Relaxed structures: Cmcm Gd3NbO7(010) on R-3 MgTiO3(01-12)

1 cell of Gd3NbO7(010) on 2 of MgTiO3(01-12), with [001] along [20-2-1]; the film is strained by +3.1% and −4.5% in the plane and +0.7% along its normal. The learned potential PET-MAD placed the film on the substrate, for up to three pairs of terminations. DFT then relaxed up to 6 Å on each side of the interface, with the rest of the substrate held and the rest of the film rigid, and the same atoms of each slab alone.

The interface (24 Gd, 20 Mg, 8 Nb, 116 O and 20 Ti atoms), relaxed in r2SCAN+rVV10:
188
Lattice="5.0446 5.4458 0 -5.0446 5.4458 0 0 0 53.76" pbc="T T F"
O -0.706 3.89 6.579
O -0.706 9.336 6.579
O -1.606 6.54 6.705
O 3.439 6.54 6.705
Mg -2.391 2.95 7.01
Mg 2.654 2.95 7.01
Ti -0.189 5.525 7.104
Ti 4.856 5.525 7.104
O 1.063 1.642 7.575
O 1.063 7.088 7.575
O -3.46 4.521 7.727
O 1.584 4.521 7.727
Mg 0.066 3.153 8.469
Ti -2.629 6.004 8.458
Ti 2.415 6.004 8.458
Mg 0.066 8.599 8.469
O -0.841 5.251 8.827
O 4.203 5.251 8.827
O -1.806 2.476 8.949
O -1.806 7.921 8.949
O -3.236 6.109 10.212
O 1.809 6.109 10.212
O 0.849 3.347 10.35
O 0.849 8.793 10.35
Ti -2.51 8.041 10.646
Ti 2.535 8.041 10.646
Mg -0.004 5.286 10.665
Mg -0.004 10.732 10.665
O -1.534 3.998 11.385
O 3.511 3.998 11.385
O -0.984 1.432 11.471
O -0.984 6.878 11.471
Ti 0 2.844 12.202
Mg -2.522 5.576 12.196
Mg 2.522 5.576 12.196
Ti 0 8.29 12.202
O 1.68 2.078 12.491
O 1.68 7.523 12.491
O -4.348 4.775 12.606
O 0.697 4.775 12.606
O -0.697 2.989 13.931
O -0.697 8.435 13.931
O -1.68 5.687 14.046
O 3.364 5.687 14.046
Ti 0 4.92 14.335
Mg -2.522 7.634 14.341
Mg 2.522 7.634 14.341
Ti 0 10.366 14.335
O -4.061 6.332 15.065
O 0.984 6.332 15.065
O 1.538 3.769 15.163
O 1.538 9.215 15.163
Mg 0 2.467 15.887
Ti -2.522 5.181 15.893
Ti 2.522 5.181 15.893
Mg 0 7.913 15.887
O -0.842 4.414 16.182
O -0.842 9.86 16.182
O -1.826 7.112 16.297
O 3.219 7.112 16.297
O -3.219 5.325 17.622
O 1.826 5.325 17.622
O 0.842 2.578 17.737
O 0.842 8.023 17.737
Mg 0 4.525 18.032
Ti -2.522 7.257 18.026
Ti 2.522 7.257 18.026
Mg 0 9.97 18.032
O -1.535 3.211 18.748
O -1.537 8.669 18.733
O -0.993 6.099 18.829
O 4.063 6.101 18.862
Ti 0.004 2.064 19.592
Mg -2.513 4.805 19.573
Mg 2.522 4.79 19.57
Ti -0.018 7.505 19.558
O 1.661 6.721 19.863
O -3.364 6.761 19.886
O 0.733 9.423 20.022
O 0.7 3.995 20.064
O -0.733 7.687 21.228
O -0.75 2.187 21.284
O -1.658 4.876 21.385
O 3.357 4.882 21.448
Mg 2.426 6.913 21.686
Ti -0.021 4.154 21.793
Mg -2.482 6.9 21.753
Ti 0.19 9.386 21.799
O -4.093 5.528 22.488
O 1.519 2.999 22.634
O 0.987 5.553 22.648
O 1.474 8.339 22.62
Mg -0.05 1.696 23.092
Ti 2.654 4.477 23.057
Ti -2.412 4.664 23.353
O -0.955 3.467 23.564
O -1.801 6.307 23.591
O -0.892 9.003 23.634
Mg -0.069 7.072 23.822
O 3.409 6.111 23.942
O -3.259 4.242 24.851
Gd 2.677 7.785 25.485
Gd -0.2 10.197 25.553
O 0.505 7.002 25.833
O -3.616 6.107 26.727
O 3.648 6.237 26.719
O -1.463 8.756 26.707
O -1.199 3.782 26.844
O 1.199 8.972 27.326
Nb -0.13 7.612 27.64
Nb -2.524 4.875 27.795
Gd 0.04 1.937 28.033
Gd 2.669 4.849 28.188
O -1.275 6.266 28.505
O 1.168 6.603 28.884
O 1.221 3.472 29.219
O -0.804 8.813 29.2
O -3.658 5.811 29.266
O -1.899 3.758 29.354
O 3.812 6.237 29.452
Gd -0.161 4.938 30.307
Gd -2.417 7.464 30.349
Gd 2.533 7.526 30.698
Gd -0.041 10.384 30.787
O -1.277 6.208 31.752
O 1.245 8.932 31.83
O -0.808 3.362 31.883
O 3.297 3.607 31.887
O 1.339 5.767 31.901
O -3.894 6.651 31.903
O 3.769 6.208 32.481
Nb -0.017 2.126 33.202
Gd -2.542 4.85 33.203
Nb 2.506 4.848 33.202
Gd -0.016 7.568 33.202
O 1.246 3.484 33.925
O 0.775 0.886 34.52
O -1.184 3.042 34.503
O 1.711 6.085 34.52
O -1.374 9.381 34.505
O -1.277 6.209 34.574
O 1.243 8.931 34.652
Gd 0.075 4.749 35.665
Gd -2.63 7.667 35.664
Gd 2.413 7.666 36.05
Gd 0.076 10.197 36.048
O 1.245 3.485 37.061
O 3.768 6.209 37.139
O -1.372 3.928 37.212
O -3.33 6.085 37.192
O 0.775 6.33 37.196
O -1.183 8.49 37.21
O 1.246 8.931 37.79
Gd -0.02 2.127 38.512
Nb -2.54 4.849 38.511
Gd 2.506 4.846 38.511
Nb -0.017 7.57 38.511
O -1.276 6.207 39.234
O -1.747 3.609 39.829
O -3.707 5.765 39.812
O 1.149 6.658 39.814
O -0.811 8.808 39.829
O 1.245 3.486 39.883
O 3.766 6.208 39.961
Gd -0.045 4.943 40.976
Gd -2.507 7.476 40.974
Gd 2.611 7.488 41.327
Gd -0.121 10.377 41.327
O -0.636 3.241 42.315
O 3.126 3.732 42.313
O -1.276 6.209 42.394
O 1.348 5.862 42.452
O -3.9 6.559 42.452
O 1.246 8.932 42.639
O 3.77 6.21 43.061
Gd -2.681 5.145 43.748
Gd 0.127 7.273 43.749
Nb -0.144 2.161 43.835
Nb 2.638 4.814 43.832
O 1.246 3.487 44.416
O -1.318 3.224 44.919
O -1.234 9.194 44.915
O 1.57 5.99 45.029
O -4.12 6.429 45.031
O -1.275 6.209 45.28
Gd 0.099 4.618 46.009
Gd -2.65 7.799 46.008
O 1.243 3.481 47.304

The strained slab of Cmcm Gd3NbO7(010) alone (24 Gd, 8 Nb and 56 O atoms), relaxed in r2SCAN+rVV10:
88
Lattice="5.0446 5.4458 0 -5.0446 5.4458 0 0 0 36" pbc="T T F"
O 1.247 8.93 6.41
Gd 2.421 7.819 7.74
Gd 0.074 10.043 7.74
O 3.77 6.208 8.531
O -3.477 5.982 8.766
O 0.928 6.434 8.765
O -1.228 3.785 8.89
O -1.32 8.632 8.892
O 1.248 8.931 9.354
Gd 0.119 1.841 10.046
Nb -2.433 4.822 9.978
Gd 2.378 5.128 10.046
Nb -0.115 7.594 9.979
O -1.274 6.208 10.733
O 1.248 3.485 11.197
O -3.687 5.833 11.355
O 3.771 6.208 11.41
O 1.14 6.583 11.354
O -1.916 3.717 11.485
O -0.632 8.698 11.487
Gd -0.122 4.925 12.49
Gd -2.427 7.491 12.492
Gd 2.551 7.475 12.877
Gd -0.055 10.387 12.878
O -1.273 6.207 13.895
O -0.804 3.361 14.026
O 3.301 3.607 14.029
O 1.343 5.766 14.044
O -3.891 6.65 14.046
O 1.249 8.931 13.973
O 3.772 6.207 14.624
Nb -0.014 2.126 15.345
Gd -2.539 4.849 15.346
Nb 2.509 4.847 15.345
Gd -0.013 7.568 15.345
O 1.25 3.483 16.068
O -1.181 3.041 16.646
O -1.37 9.38 16.648
O 0.779 0.886 16.663
O 1.714 6.084 16.663
O -1.274 6.208 16.717
O 1.247 8.93 16.795
Gd 0.078 4.748 17.808
Gd -2.626 7.666 17.807
Gd 2.417 7.665 18.193
Gd 0.079 10.197 18.191
O 1.249 3.485 19.204
O -3.327 6.084 19.334
O 3.771 6.208 19.282
O 0.779 6.329 19.338
O -1.368 3.927 19.355
O -1.179 8.489 19.353
O 1.25 8.93 19.933
Gd -0.016 2.127 20.655
Nb -2.536 4.848 20.654
Gd 2.51 4.845 20.654
Nb -0.013 7.57 20.654
O -1.273 6.206 21.376
O 1.248 3.486 22.026
O -1.743 3.608 21.972
O -3.703 5.764 21.954
O 1.152 6.657 21.957
O -0.808 8.807 21.972
O 3.769 6.207 22.103
Gd -0.042 4.942 23.119
Gd -2.503 7.475 23.117
Gd 2.615 7.487 23.47
Gd -0.117 10.376 23.47
O -0.632 3.24 24.458
O 3.13 3.732 24.456
O -1.273 6.209 24.537
O 1.352 5.861 24.595
O -3.896 6.559 24.595
O 1.25 8.932 24.782
O 3.774 6.209 25.204
Gd -2.677 5.144 25.891
Gd 0.131 7.272 25.892
Nb -0.14 2.16 25.978
Nb 2.641 4.814 25.975
O 1.25 3.486 26.559
O -1.315 3.224 27.062
O -1.23 9.193 27.058
O 1.574 5.99 27.172
O -4.117 6.429 27.174
O -1.272 6.208 27.423
Gd 0.103 4.617 28.152
Gd -2.646 7.799 28.151
O 1.246 3.481 29.447
